Relaxed point defects in Er4Zr3O12 (P-1)

Each is one defect in a periodic cell, named by the atoms that it adds and removes. Nearby atoms may have rearranged, and its site needn't be the most stable one. Unless it was free, the lattice is the bulk crystal's, which may come from another functional.

I in place of one Zr atom (Er16IO48Zr11, charge +3), loosely relaxed in r2SCAN:
76
Lattice="7.3194 -6.2343 0.0047 7.2576 1.2885 -6.2786 10.5214 4.9459 6.2742" pbc="T T T"
O 14.049 -3.3 -5.552
Er 11.644 -3.203 -5.437
O 10.114 -1.562 -5.172
O 7.568 0.515 -4.55
Zr 8.307 -1.673 -4.212
Zr 14.623 -1.557 -4.186
Er 11.391 -0.042 -3.838
O 12.511 -1.96 -3.692
O 11.344 -4.35 -3.613
O 10.316 1.89 -3.558
O 9.421 -0.62 -2.763
O 8.335 -3.087 -2.699
O 14.658 -2.994 -2.67
O 15.757 -0.604 -2.74
O 13.603 3.239 -2.652
Er 9.53 -4.885 -2.477
Er 14.67 1.344 -2.441
Er 8.449 1.386 -2.421
Zr 12.578 -3.33 -2.078
Zr 11.503 2.887 -2.061
O 6.017 0.913 -1.979
O 12.266 0.913 -1.942
O 18.566 0.9 -1.942
O 10.723 -3.464 -1.14
O 9.671 2.815 -1.124
O 15.951 2.836 -1.114
Er 14.356 4.495 -0.894
Er 9.168 -1.693 -0.834
Er 15.432 -1.693 -0.839
O 13.162 -1.866 -0.73
O 19.43 -1.861 -0.702
O 6.903 -1.929 -0.629
O 8.239 0.482 -0.386
O 14.522 0.504 -0.375
O 20.84 0.459 -0.349
O 1.789 0.504 -0.241
Zr 6.276 0.017 0.005
Zr 12.551 0.002 0
Zr 18.825 -0.014 -0.005
O 23.315 -0.5 0.244
O 4.262 -0.457 0.347
O 10.578 -0.502 0.374
O 16.861 -0.481 0.384
O 18.196 1.929 0.629
O 5.671 1.863 0.701
O 11.938 1.868 0.728
Er 9.668 1.696 0.838
Er 15.932 1.694 0.833
Er 10.746 -4.493 0.894
O 9.149 -2.836 1.113
O 15.429 -2.813 1.122
O 14.377 3.466 1.14
O 6.534 -0.9 1.941
O 12.833 -0.912 1.94
O 19.084 -0.911 1.978
Zr 13.598 -2.886 2.06
Zr 12.521 3.333 2.078
Er 16.652 -1.383 2.421
Er 10.43 -1.343 2.44
Er 15.567 4.886 2.477
O 11.498 -3.237 2.652
O 9.342 0.605 2.739
O 10.442 2.996 2.668
O 16.765 3.092 2.699
O 15.677 0.623 2.762
O 14.784 -1.887 3.558
O 13.755 4.351 3.614
O 12.59 1.961 3.69
Er 13.708 0.044 3.836
Zr 10.477 1.558 4.186
Zr 16.793 1.673 4.209
O 17.529 -0.51 4.547
O 14.986 1.564 5.173
Er 13.451 3.204 5.438
O 11.052 3.296 5.549
I 10.526 4.944 6.268

I in place of one Zr atom (Er16IO48Zr11, charge +1), loosely relaxed in r2SCAN:
76
Lattice="7.3194 -6.2343 0.0047 7.2576 1.2885 -6.2786 10.5214 4.9459 6.2742" pbc="T T T"
Er 11.64 -3.158 -5.451
O 10.084 -1.518 -5.166
Zr 14.564 -1.576 -4.245
O 7.482 0.19 -4.188
Zr 8.286 -1.676 -4.121
Er 11.374 -0.042 -3.833
O 11.423 -4.352 -3.625
O 12.482 -1.929 -3.649
O 10.292 1.896 -3.579
O 14.664 -3.034 -2.765
O 9.539 -0.652 -2.686
O 15.758 -0.603 -2.736
O 13.608 3.233 -2.659
O 8.34 -3.109 -2.597
Er 9.6 -4.874 -2.524
Er 8.429 1.313 -2.445
Er 14.687 1.344 -2.427
Zr 12.582 -3.317 -2.078
Zr 11.5 2.901 -2.074
O 5.986 0.949 -1.922
O 12.269 0.927 -1.939
O 18.543 0.917 -1.942
O 10.759 -3.388 -1.149
O 9.687 2.836 -1.123
O 15.959 2.836 -1.099
Er 15.458 -1.7 -0.86
Er 14.382 4.521 -0.874
O 6.902 -1.744 -0.789
Er 9.173 -1.697 -0.825
O 19.444 -1.85 -0.714
O 13.214 -1.847 -0.748
O 2.003 0.531 -0.502
O 8.256 0.531 -0.361
O 14.528 0.512 -0.359
O 20.821 0.483 -0.367
I 7.357 -6.154 -0.023
Zr 12.559 0.004 -0.003
Zr 18.826 0.007 -0.006
Zr 6.283 0.053 0.007
O 23.28 -0.458 0.261
O 6.566 -4.112 0.405
O 4.303 -0.473 0.377
O 10.588 -0.5 0.397
O 16.866 -0.495 0.382
O 5.641 1.907 0.702
O 11.961 1.867 0.726
O 18.201 1.92 0.655
Er 10.724 -4.514 0.842
Er 9.689 1.71 0.839
Er 15.949 1.693 0.888
O 9.132 -2.854 1.104
O 15.424 -2.818 1.121
O 14.4 3.449 1.114
O 6.558 -0.899 1.935
O 12.841 -0.907 1.936
O 19.102 -0.907 1.958
Zr 13.594 -2.88 2.07
Zr 12.563 3.35 2.077
Er 16.65 -1.386 2.424
Er 10.4 -1.346 2.452
Er 15.71 4.865 2.453
O 11.49 -3.222 2.661
O 9.335 0.624 2.738
O 16.7 2.935 2.728
O 10.455 3.003 2.656
O 15.666 0.565 2.786
O 13.8 4.322 3.545
O 14.784 -1.897 3.563
O 12.578 1.966 3.675
Er 13.714 0.064 3.833
Zr 10.48 1.592 4.197
Zr 16.779 1.609 4.347
O 17.518 -0.555 4.495
O 14.899 1.594 5.131
Er 13.416 3.285 5.433
O 11.04 3.32 5.518

I in place of one Zr atom (Er16IO48Zr11, charge -1), loosely relaxed in r2SCAN:
76
Lattice="7.3194 -6.2343 0.0047 7.2576 1.2885 -6.2786 10.5214 4.9459 6.2742" pbc="T T T"
Er 11.691 -3.235 -5.468
O 10.195 -1.54 -5.121
Zr 14.592 -1.615 -4.258
Zr 8.326 -1.618 -4.213
Er 11.426 -0.053 -3.829
O 7.42 0.096 -3.847
O 12.538 -1.952 -3.698
O 11.361 -4.317 -3.579
O 10.315 1.912 -3.587
O 14.674 -3.04 -2.747
O 9.677 -0.568 -2.656
O 15.774 -0.623 -2.747
O 13.631 3.219 -2.669
Er 9.436 -4.843 -2.55
O 8.45 -2.872 -2.618
Er 8.474 1.308 -2.431
Er 14.711 1.339 -2.438
Zr 12.526 -3.325 -2.096
Zr 11.519 2.902 -2.087
O 12.298 0.937 -1.933
O 18.532 0.929 -1.946
O 5.893 0.98 -1.833
O 10.743 -3.369 -1.12
O 15.966 2.845 -1.1
O 9.721 2.854 -1.104
Er 9.165 -1.669 -0.861
Er 15.435 -1.721 -0.871
O 19.485 -1.869 -0.771
O 6.886 -1.764 -0.762
O 13.18 -1.842 -0.766
Er 14.41 4.542 -0.817
O 1.978 0.524 -0.532
O 14.529 0.484 -0.397
O 20.817 0.479 -0.393
O 18.479 4.209 -0.367
O 8.252 0.547 -0.348
I 7.329 -6.229 0.005
Zr 6.282 0.032 0.016
Zr 12.559 0.003 -0.003
Zr 18.836 -0.026 -0.019
O 16.865 -0.541 0.342
O 6.643 -4.215 0.352
O 4.301 -0.473 0.388
O 10.589 -0.476 0.395
O 23.138 -0.515 0.528
Er 10.71 -4.535 0.813
O 18.23 1.763 0.768
O 5.634 1.875 0.77
O 11.936 1.851 0.755
Er 9.682 1.727 0.867
Er 15.952 1.676 0.859
O 9.153 -2.84 1.096
O 15.396 -2.847 1.099
O 14.375 3.377 1.115
O 19.223 -0.973 1.829
O 6.586 -0.921 1.944
O 12.818 -0.933 1.928
Zr 13.599 -2.898 2.085
Zr 12.59 3.332 2.088
Er 10.408 -1.331 2.435
Er 16.645 -1.301 2.426
Er 15.679 4.849 2.545
O 16.664 2.88 2.617
O 11.487 -3.213 2.668
O 9.342 0.628 2.741
O 15.44 0.573 2.652
O 10.444 3.046 2.74
O 14.803 -1.907 3.582
O 13.754 4.324 3.573
O 12.582 1.957 3.686
O 17.697 -0.09 3.845
Er 13.691 0.059 3.824
Zr 16.791 1.625 4.208
Zr 10.528 1.624 4.254
O 14.921 1.545 5.118
Er 13.425 3.241 5.462

I in place of one Zr atom (Er16IO48Zr11, charge -3), loosely relaxed in r2SCAN:
76
Lattice="7.3194 -6.2343 0.0047 7.2576 1.2885 -6.2786 10.5214 4.9459 6.2742" pbc="T T T"
Er 11.622 -3.187 -5.431
O 10.074 -1.534 -5.188
O 7.588 0.376 -4.323
Zr 8.283 -1.612 -4.163
I 15.249 -2.398 -4.045
Er 11.609 -0.096 -3.854
O 11.253 -4.4 -3.62
O 12.34 -2.084 -3.579
O 10.519 1.815 -3.533
O 9.569 -0.655 -2.722
O 8.341 -3.029 -2.638
O 13.661 3.234 -2.635
Er 9.433 -4.915 -2.45
Er 8.618 1.325 -2.505
Er 14.74 1.272 -2.453
O 16.15 -0.349 -2.314
O 14.507 -3.306 -2.186
Zr 12.441 -3.395 -2.045
Zr 11.589 2.855 -2.011
O 5.706 0.794 -1.899
O 12.345 0.886 -1.903
O 18.632 0.991 -1.94
O 10.633 -3.44 -1.122
O 15.976 2.827 -1.1
O 9.742 2.85 -1.138
Er 9.118 -1.668 -0.855
O 6.894 -1.78 -0.819
O 13.066 -1.778 -0.752
Er 15.39 -1.678 -0.832
Er 14.423 4.538 -0.828
O 19.49 -1.828 -0.728
O 8.245 0.537 -0.459
O 20.809 0.49 -0.386
O 1.961 0.517 -0.343
O 14.498 0.51 -0.259
Zr 7.294 -6.175 0.003
O 6.325 -4.365 -0.04
Zr 6.279 -0.003 0.013
Zr 12.539 -0.001 0.01
Zr 18.81 0.007 -0.028
O 4.299 -0.53 0.358
O 16.868 -0.495 0.439
O 10.553 -0.431 0.399
O 15.847 5.645 0.436
O 11.876 1.942 0.594
O 5.62 1.963 0.629
O 18.229 1.877 0.693
Er 9.646 1.703 0.807
Er 10.762 -4.57 0.862
Er 15.972 1.704 0.885
O 9.356 -2.747 1.032
O 15.394 -2.831 1.118
O 14.347 3.357 1.104
O 19.144 -0.911 1.863
O 12.821 -0.939 1.962
O 6.472 -0.568 1.96
Zr 12.514 3.35 2.009
Zr 13.581 -2.923 2.094
Er 16.665 -1.345 2.444
Er 10.443 -1.311 2.502
Er 15.579 4.84 2.488
O 10.433 3.019 2.613
O 16.724 2.999 2.63
O 11.522 -3.243 2.717
O 9.34 0.658 2.696
O 15.618 0.592 2.764
O 12.573 1.929 3.52
O 13.668 4.305 3.538
O 14.799 -1.887 3.58
Er 13.702 0.078 3.844
O 17.703 -0.502 4.192
Zr 10.513 1.635 4.187
Zr 16.784 1.496 4.362
O 14.812 1.637 5.066
Er 13.362 3.271 5.436
O 11.091 3.155 5.482

I in place of one Zr atom (Er16IO48Zr11, charge -2, atomic moments summing to 0.8 μB), relaxed in r2SCAN:
76
Lattice="7.3194 -6.2343 0.0047 7.2576 1.2885 -6.2786 10.5214 4.9459 6.2742" pbc="T T T"
Er 11.629 -3.197 -5.41
O 10.078 -1.536 -5.171
O 7.548 0.386 -4.347
Zr 8.265 -1.611 -4.169
I 15.117 -2.248 -4.128
Er 11.535 -0.085 -3.854
O 11.274 -4.395 -3.584
O 12.339 -2.06 -3.546
O 10.411 1.843 -3.546
O 9.518 -0.618 -2.731
O 13.628 3.223 -2.662
O 8.346 -3.027 -2.646
O 16.047 -0.525 -2.486
Er 8.495 1.337 -2.477
Er 14.712 1.277 -2.479
Er 9.432 -4.911 -2.448
O 14.545 -3.119 -2.28
Zr 12.456 -3.374 -2.007
O 5.876 0.876 -1.953
Zr 11.536 2.871 -2.048
O 12.287 0.897 -1.904
O 18.579 0.954 -1.931
O 10.631 -3.426 -1.116
O 9.713 2.842 -1.129
O 15.951 2.82 -1.106
Er 9.119 -1.65 -0.878
O 6.892 -1.77 -0.822
Er 15.379 -1.66 -0.776
Er 14.393 4.522 -0.837
O 13.082 -1.815 -0.652
O 19.457 -1.833 -0.746
O 8.242 0.541 -0.427
O 20.793 0.498 -0.369
O 1.94 0.515 -0.348
O 14.508 0.502 -0.323
Zr 6.274 -0.001 0.027
Zr 12.534 0.015 0.006
Zr 18.814 0.004 -0.007
O 6.419 -4.325 0.066
O 4.284 -0.511 0.341
O 23.134 -0.559 0.421
O 16.857 -0.484 0.435
O 10.558 -0.44 0.382
O 5.598 1.954 0.601
O 11.893 1.916 0.666
O 18.208 1.885 0.688
Er 10.737 -4.574 0.848
Er 9.652 1.707 0.822
Er 15.953 1.706 0.89
O 9.317 -2.73 1.035
O 15.395 -2.846 1.133
O 14.344 3.369 1.115
O 19.134 -0.925 1.884
O 12.811 -0.919 1.974
O 6.428 -0.565 1.962
Zr 13.563 -2.913 2.067
Zr 12.525 3.339 2.051
Er 16.654 -1.35 2.455
Er 10.465 -1.297 2.47
Er 15.601 4.863 2.482
O 10.425 3.007 2.642
O 11.499 -3.245 2.675
O 9.327 0.624 2.706
O 16.715 2.996 2.654
O 15.604 0.593 2.766
O 14.777 -1.897 3.576
O 12.575 1.924 3.573
O 13.696 4.312 3.561
Er 13.7 0.067 3.853
O 17.659 -0.488 4.215
Zr 10.498 1.614 4.204
Zr 16.783 1.511 4.362
O 14.842 1.601 5.106
Er 13.365 3.249 5.438
O 11.09 3.13 5.497
Zr 17.805 -1.274 6.249

I in place of one Zr atom (Er16IO48Zr11, charge +2, atomic moments summing to 0.9 μB), relaxed in r2SCAN:
76
Lattice="7.3194 -6.2343 0.0047 7.2576 1.2885 -6.2786 10.5214 4.9459 6.2742" pbc="T T T"
O 13.992 -3.192 -5.562
Er 11.653 -3.212 -5.433
O 10.118 -1.553 -5.167
O 7.549 0.437 -4.441
Zr 8.307 -1.647 -4.211
Zr 14.607 -1.567 -4.194
Er 11.386 -0.045 -3.836
O 12.495 -1.948 -3.66
O 11.347 -4.345 -3.594
O 10.31 1.894 -3.563
O 8.352 -3.055 -2.686
O 14.655 -3.001 -2.671
O 9.456 -0.618 -2.742
O 15.763 -0.605 -2.732
O 13.603 3.235 -2.658
Er 9.511 -4.884 -2.471
Er 14.68 1.345 -2.441
Er 8.442 1.369 -2.425
Zr 12.57 -3.333 -2.073
Zr 11.502 2.887 -2.063
O 6.007 0.914 -1.962
O 12.266 0.914 -1.942
O 18.556 0.905 -1.944
O 10.725 -3.443 -1.134
O 9.674 2.821 -1.122
O 15.954 2.839 -1.117
Er 14.359 4.502 -0.881
Er 9.165 -1.697 -0.836
Er 15.43 -1.696 -0.841
O 6.902 -1.907 -0.655
O 13.167 -1.867 -0.719
O 19.433 -1.861 -0.708
O 8.243 0.488 -0.382
O 14.52 0.505 -0.377
O 20.818 0.476 -0.359
O 1.881 0.498 -0.309
I 7.32 -6.233 0.004
Zr 6.278 0.011 0.004
Zr 12.55 0.001 -0.001
Zr 18.822 -0.009 -0.005
O 23.219 -0.497 0.307
O 4.282 -0.474 0.357
O 10.58 -0.503 0.376
O 16.857 -0.487 0.381
O 5.667 1.862 0.707
O 11.932 1.869 0.718
O 18.198 1.908 0.655
Er 9.669 1.698 0.84
Er 15.935 1.699 0.836
Er 10.742 -4.5 0.88
O 9.146 -2.838 1.116
O 15.427 -2.819 1.121
O 14.375 3.444 1.133
O 6.544 -0.903 1.943
O 12.834 -0.913 1.941
O 19.094 -0.912 1.961
Zr 13.598 -2.887 2.061
Zr 12.53 3.334 2.072
Er 16.658 -1.367 2.424
Er 10.419 -1.344 2.44
Er 15.589 4.886 2.47
O 11.497 -3.233 2.657
O 9.337 0.607 2.732
O 15.644 0.619 2.742
O 10.445 3.002 2.67
O 16.748 3.056 2.686
O 14.79 -1.892 3.562
O 13.753 4.346 3.593
O 12.605 1.95 3.658
Er 13.713 0.047 3.834
Zr 10.493 1.569 4.193
Zr 16.794 1.648 4.211
O 17.551 -0.436 4.44
O 14.981 1.554 5.166
Er 13.447 3.213 5.432
O 11.107 3.196 5.56

I in place of one Zr atom (Er16IO48Zr11, atomic moments summing to 0.8 μB), loosely relaxed in r2SCAN:
76
Lattice="7.3194 -6.2343 0.0047 7.2576 1.2885 -6.2786 10.5214 4.9459 6.2742" pbc="T T T"
Er 11.668 -3.246 -5.405
O 10.143 -1.559 -5.154
O 7.55 0.386 -4.351
I 14.672 -1.77 -4.287
Zr 8.301 -1.602 -4.233
Er 11.451 -0.048 -3.834
O 12.533 -1.977 -3.565
O 10.308 1.88 -3.569
O 11.344 -4.333 -3.532
O 15.75 -0.644 -2.765
O 8.358 -3.018 -2.693
O 9.52 -0.636 -2.732
O 13.594 3.257 -2.684
Er 14.677 1.363 -2.465
Er 9.46 -4.89 -2.443
O 14.601 -3.131 -2.367
Er 8.452 1.312 -2.434
Zr 11.493 2.9 -2.074
O 5.943 0.844 -1.957
Zr 12.548 -3.409 -1.934
O 12.226 0.937 -1.892
O 18.529 0.896 -1.942
O 10.654 -3.403 -1.104
O 9.705 2.834 -1.107
O 15.949 2.858 -1.122
Er 9.147 -1.684 -0.885
Er 14.372 4.542 -0.854
O 6.892 -1.832 -0.757
Er 15.388 -1.698 -0.82
O 19.44 -1.853 -0.724
O 13.13 -1.819 -0.661
O 1.945 0.487 -0.385
O 8.251 0.498 -0.384
O 14.51 0.509 -0.386
O 20.783 0.506 -0.364
Zr 6.272 0.006 0.016
Zr 12.534 0.021 0.005
Zr 18.809 -0.008 0.009
O 4.282 -0.503 0.354
O 10.565 -0.514 0.391
O 16.843 -0.496 0.383
O 23.127 -0.483 0.382
O 5.597 1.972 0.512
O 6.703 -4.344 0.616
O 18.192 1.871 0.682
Er 10.726 -4.592 0.821
Er 9.652 1.704 0.849
Er 15.931 1.711 0.838
O 11.899 1.866 0.751
O 9.16 -2.877 1.084
O 15.403 -2.838 1.122
O 14.348 3.405 1.109
O 19.094 -0.919 1.935
Zr 13.561 -2.889 2.033
O 12.802 -0.915 1.968
O 6.386 -0.53 1.983
Zr 12.533 3.339 2.072
Er 10.439 -1.325 2.443
Er 16.654 -1.341 2.447
Er 15.609 4.893 2.449
O 11.477 -3.248 2.621
O 16.718 3.011 2.642
O 9.33 0.596 2.727
O 15.585 0.617 2.712
O 10.428 3.014 2.697
O 14.774 -1.889 3.551
O 12.609 1.927 3.62
O 13.729 4.329 3.56
Er 13.717 0.054 3.844
Zr 10.515 1.584 4.218
Zr 16.792 1.612 4.204
O 17.542 -0.387 4.336
O 14.975 1.534 5.164
Er 13.421 3.224 5.429
O 11.158 3.047 5.595
Zr 10.524 4.869 6.232

I in place of one Zr atom (Er16IO48Zr11, charge +3), loosely relaxed in HSE06:
76
Lattice="7.3194 -6.2343 0.0047 7.2576 1.2885 -6.2786 10.5214 4.9459 6.2742" pbc="T T T"
Er 11.63 -3.249 -5.44
O 13.95 -2.808 -5.437
O 10.165 -1.546 -5.12
O 7.577 0.371 -4.357
Zr 8.276 -1.634 -4.245
I 14.526 -1.655 -4.092
Er 11.329 -0.073 -3.796
O 11.402 -4.221 -3.462
O 10.327 1.851 -3.535
O 12.723 -1.826 -3.448
O 14.766 -3.051 -2.89
O 15.505 -0.703 -2.762
O 13.578 3.205 -2.755
O 8.357 -3.02 -2.711
O 9.494 -0.632 -2.698
Er 9.448 -4.892 -2.444
Er 8.478 1.29 -2.448
Er 14.696 1.409 -2.387
Zr 11.505 2.902 -2.068
O 6.051 0.936 -1.97
O 12.315 0.929 -1.963
O 18.531 0.892 -1.953
Zr 12.505 -3.416 -1.817
O 9.671 2.823 -1.122
O 15.933 2.851 -1.143
O 10.663 -3.385 -1.028
O 6.847 -1.754 -0.938
Er 9.097 -1.689 -0.867
O 19.448 -1.836 -0.772
Er 14.384 4.58 -0.847
O 13.262 -1.864 -0.717
Er 15.486 -1.705 -0.732
O 1.97 0.496 -0.371
O 14.531 0.504 -0.38
O 20.786 0.506 -0.366
O 8.241 0.483 -0.349
Zr 6.278 -0.003 -0.136
Zr 12.557 0.015 -0.023
Zr 18.823 -0.008 0.009
Zr 17.826 6.161 -0.017
O 10.595 -0.565 0.359
O 16.863 -0.504 0.407
O 23.151 -0.381 0.404
O 4.342 -0.477 0.45
O 5.6 1.943 0.479
O 18.201 1.89 0.633
O 11.931 1.84 0.716
Er 15.934 1.729 0.834
Er 10.73 -4.635 0.872
Er 9.669 1.692 0.865
O 15.414 -2.853 1.135
O 14.356 3.458 1.108
O 8.889 -2.845 1.258
O 6.673 -1.205 1.762
O 12.79 -0.937 1.925
O 19.108 -0.935 1.944
Zr 13.573 -2.892 2.026
Zr 12.557 3.33 2.083
Er 10.504 -1.304 2.426
Er 15.622 4.925 2.425
Er 16.672 -1.355 2.486
O 11.454 -3.265 2.604
O 16.716 3.027 2.573
O 9.323 0.548 2.74
O 15.592 0.61 2.698
O 10.444 2.978 2.676
O 14.749 -1.904 3.531
O 12.617 1.945 3.648
O 13.765 4.357 3.571
Er 13.717 0.054 3.828
Zr 16.763 1.623 4.131
Zr 10.524 1.584 4.22
O 17.534 -0.337 4.413
O 14.987 1.531 5.161
Er 13.441 3.235 5.43
O 11.144 3.102 5.575

I in place of one Zr atom (Er16IO48Zr11, charge +2, atomic moments summing to 0.9 μB), loosely relaxed in HSE06:
76
Lattice="7.3194 -6.2343 0.0047 7.2576 1.2885 -6.2786 10.5214 4.9459 6.2742" pbc="T T T"
Er 11.657 -3.254 -5.43
O 13.999 -3.022 -5.426
O 10.16 -1.544 -5.131
O 7.573 0.36 -4.355
I 14.562 -1.666 -4.165
Zr 8.296 -1.625 -4.238
Er 11.378 -0.048 -3.826
O 10.326 1.867 -3.554
O 11.365 -4.276 -3.497
O 12.605 -1.9 -3.534
O 14.763 -3.003 -2.871
O 15.632 -0.673 -2.794
O 8.358 -3.008 -2.683
O 9.505 -0.624 -2.707
O 13.582 3.224 -2.71
Er 8.473 1.296 -2.46
Er 9.439 -4.899 -2.445
Er 14.687 1.39 -2.428
Zr 11.498 2.905 -2.069
O 6.05 0.966 -1.966
Zr 12.5 -3.392 -1.911
O 12.266 0.936 -1.926
O 18.531 0.899 -1.944
O 10.68 -3.391 -1.069
O 9.666 2.829 -1.131
O 15.946 2.847 -1.137
Er 9.114 -1.687 -0.868
O 13.242 -1.854 -0.763
O 6.861 -1.808 -0.797
Er 15.471 -1.688 -0.776
Er 14.382 4.558 -0.847
O 19.438 -1.848 -0.746
O 1.962 0.491 -0.383
O 8.254 0.483 -0.378
O 14.525 0.498 -0.391
O 20.786 0.502 -0.366
Zr 6.281 0.014 -0.057
Zr 12.551 0.007 -0.02
Zr 18.824 -0.006 0.011
Zr 17.812 6.17 -0.014
O 10.591 -0.57 0.374
O 4.314 -0.473 0.39
O 16.856 -0.499 0.392
O 23.141 -0.433 0.394
O 5.613 1.938 0.543
O 11.923 1.83 0.734
O 18.202 1.871 0.677
Er 15.935 1.721 0.834
Er 10.727 -4.614 0.853
Er 9.663 1.697 0.854
O 15.409 -2.838 1.121
O 14.357 3.435 1.112
O 8.997 -2.914 1.208
O 12.807 -0.941 1.925
O 19.099 -0.934 1.942
O 6.542 -0.846 1.913
Zr 13.577 -2.897 2.045
Zr 12.55 3.327 2.078
Er 10.476 -1.315 2.441
Er 15.619 4.914 2.434
Er 16.667 -1.347 2.47
O 11.469 -3.256 2.62
O 16.721 3.027 2.615
O 9.335 0.574 2.728
O 15.596 0.616 2.707
O 10.443 2.994 2.675
O 14.764 -1.901 3.543
O 12.617 1.937 3.636
O 13.75 4.345 3.562
Er 13.722 0.052 3.834
Zr 10.521 1.592 4.213
Zr 16.776 1.628 4.159
O 17.535 -0.344 4.394
O 14.992 1.527 5.17
Er 13.426 3.234 5.429
O 11.149 3.082 5.581

I in place of one Zr atom (Er16IO48Zr11, charge +1), loosely relaxed in HSE06:
76
Lattice="7.3194 -6.2343 0.0047 7.2576 1.2885 -6.2786 10.5214 4.9459 6.2742" pbc="T T T"
Er 11.654 -3.26 -5.412
O 14.022 -3.128 -5.429
O 10.141 -1.547 -5.154
O 7.574 0.336 -4.369
I 14.613 -1.73 -4.254
Zr 8.311 -1.629 -4.23
Er 11.445 -0.036 -3.848
O 12.492 -1.969 -3.567
O 10.33 1.862 -3.568
O 11.316 -4.333 -3.528
O 14.789 -2.998 -2.905
O 15.717 -0.64 -2.802
O 8.352 -3.013 -2.667
O 9.507 -0.632 -2.713
O 13.584 3.25 -2.66
Er 8.462 1.281 -2.47
Er 14.68 1.37 -2.468
Er 9.428 -4.915 -2.448
Zr 11.496 2.893 -2.072
Zr 12.474 -3.371 -1.973
O 6.056 1.008 -1.991
O 12.226 0.928 -1.895
O 18.532 0.894 -1.944
O 10.667 -3.405 -1.1
O 9.657 2.829 -1.145
O 15.963 2.845 -1.137
Er 9.123 -1.689 -0.876
Er 14.374 4.541 -0.85
O 13.239 -1.834 -0.823
Er 15.464 -1.669 -0.82
O 6.878 -1.851 -0.706
O 19.423 -1.872 -0.707
O 1.948 0.471 -0.395
O 8.266 0.474 -0.397
O 14.514 0.499 -0.388
O 20.778 0.491 -0.374
Zr 6.284 0.033 0.036
Zr 12.548 -0.011 -0.024
Zr 18.82 -0.013 0.011
Zr 17.798 6.137 -0.034
O 4.3 -0.488 0.323
O 10.592 -0.6 0.386
O 16.847 -0.5 0.378
O 23.133 -0.467 0.393
O 5.6 1.977 0.538
O 11.909 1.813 0.738
O 18.201 1.847 0.711
Er 10.733 -4.624 0.831
Er 9.656 1.695 0.836
Er 15.931 1.715 0.83
O 15.405 -2.838 1.108
O 14.355 3.413 1.106
O 9.071 -3.01 1.186
O 12.831 -0.96 1.918
O 19.083 -0.937 1.94
O 6.393 -0.511 1.964
Zr 13.58 -2.915 2.054
Zr 12.54 3.32 2.057
Er 15.617 4.909 2.448
Er 10.458 -1.336 2.458
Er 16.659 -1.347 2.455
O 11.482 -3.26 2.635
O 16.719 3.024 2.643
O 9.342 0.585 2.708
O 15.599 0.618 2.708
O 10.439 3 2.663
O 14.78 -1.901 3.548
O 13.733 4.324 3.546
O 12.616 1.919 3.606
Er 13.729 0.043 3.827
Zr 10.517 1.585 4.188
Zr 16.782 1.633 4.178
O 17.526 -0.353 4.383
O 14.992 1.512 5.173
Er 13.422 3.219 5.416
O 11.154 3.05 5.561

I in place of one Zr atom (Er16IO48Zr11, atomic moments summing to 0.8 μB), loosely relaxed in HSE06:
76
Lattice="7.3194 -6.2343 0.0047 7.2576 1.2885 -6.2786 10.5214 4.9459 6.2742" pbc="T T T"
O 13.991 -3.07 -5.6
Er 11.67 -3.247 -5.401
O 10.14 -1.554 -5.153
O 7.561 0.374 -4.356
I 14.676 -1.768 -4.281
Zr 8.306 -1.609 -4.224
Er 11.457 -0.044 -3.835
O 12.523 -1.982 -3.572
O 10.313 1.88 -3.569
O 11.34 -4.336 -3.53
O 15.744 -0.647 -2.777
O 8.356 -3.016 -2.683
O 9.514 -0.638 -2.727
O 13.589 3.258 -2.68
Er 14.673 1.362 -2.474
Er 9.459 -4.893 -2.441
O 14.603 -3.123 -2.386
Er 8.457 1.312 -2.435
Zr 11.491 2.903 -2.083
Zr 12.546 -3.396 -1.953
O 5.933 0.859 -1.953
O 12.221 0.944 -1.886
O 18.525 0.905 -1.936
O 10.661 -3.409 -1.104
O 9.708 2.826 -1.112
O 15.954 2.853 -1.126
Er 9.143 -1.686 -0.882
Er 14.368 4.544 -0.852
O 6.888 -1.829 -0.758
Er 15.385 -1.696 -0.823
O 13.124 -1.811 -0.685
O 19.433 -1.844 -0.743
O 1.944 0.481 -0.387
O 8.251 0.494 -0.388
O 14.505 0.504 -0.391
O 20.779 0.504 -0.363
Zr 6.271 0.012 0.019
Zr 12.534 0.016 0.003
Zr 18.81 -0.008 0.009
O 4.285 -0.497 0.353
O 10.566 -0.522 0.396
O 16.846 -0.494 0.382
O 23.134 -0.475 0.386
O 5.601 1.973 0.525
O 18.199 1.864 0.7
Er 10.735 -4.602 0.816
Er 9.654 1.702 0.844
Er 15.934 1.709 0.831
O 11.903 1.853 0.764
O 9.132 -2.895 1.093
O 15.395 -2.831 1.12
O 14.344 3.412 1.112
O 19.094 -0.93 1.931
Zr 13.561 -2.893 2.041
O 12.805 -0.925 1.961
O 6.377 -0.515 1.977
Zr 12.534 3.332 2.079
Er 16.652 -1.339 2.447
Er 10.442 -1.323 2.452
Er 15.608 4.895 2.452
O 11.477 -3.249 2.613
O 16.723 3.013 2.635
O 9.334 0.596 2.724
O 15.592 0.621 2.714
O 10.43 3.013 2.688
O 14.77 -1.891 3.549
O 12.607 1.926 3.627
O 13.723 4.326 3.56
Er 13.723 0.052 3.845
Zr 10.512 1.589 4.207
Zr 16.794 1.623 4.194
O 17.535 -0.373 4.352
O 14.986 1.528 5.168
Er 13.419 3.225 5.432
O 11.153 3.056 5.577
Zr 10.53 4.865 6.236
